Relaxed crystal structures

LiPuBi (P63/mmc), relaxed in r2SCAN:
{"group": "P6_3/mmc", "cell": {"a": 4.96, "c": 7.108}, "sites": [["Li", "2c", "1/3", "2/3", 0.25], ["Pu", "2a", 0, 0, 0], ["Bi", "2d", "1/3", "2/3", 0.75]]}

LiPuBi (Pnma), relaxed in r2SCAN:
{"group": "Pnma", "cell": {"a": 7.146, "b": 4.958, "c": 8.566}, "sites": [["Pu", "4c", 0.0005, 0.25, 0.7479], ["Li", "4c", 0.2416, 0.25, 0.0824], ["Bi", "4c", 0.2518, 0.25, 0.4158]]}

Gd5Ni2Bi (I4/mcm), relaxed in r2SCAN:
{"group": "I4/mcm", "cell": {"a": 7.733, "c": 13.905}, "sites": [["Gd", "4c", 0, 0, 0], ["Gd", "16l", 0.1596, 0.6596, 0.131], ["Ni", "8h", 0.3762, 0.8762, 0], ["Bi", "4a", 0, 0, 0.25]]}

Pu2ZnBi4 (P-4m2), relaxed in r2SCAN:
{"group": "P-4m2", "cell": {"a": 4.56, "c": 9.824}, "sites": [["Pu", "2g", 0, 0.5, 0.2371], ["Zn", "1a", 0, 0, 0], ["Bi", "1c", 0.5, 0.5, 0.5], ["Bi", "1d", 0, 0, 0.5], ["Bi", "2g", 0, 0.5, 0.8401]]}
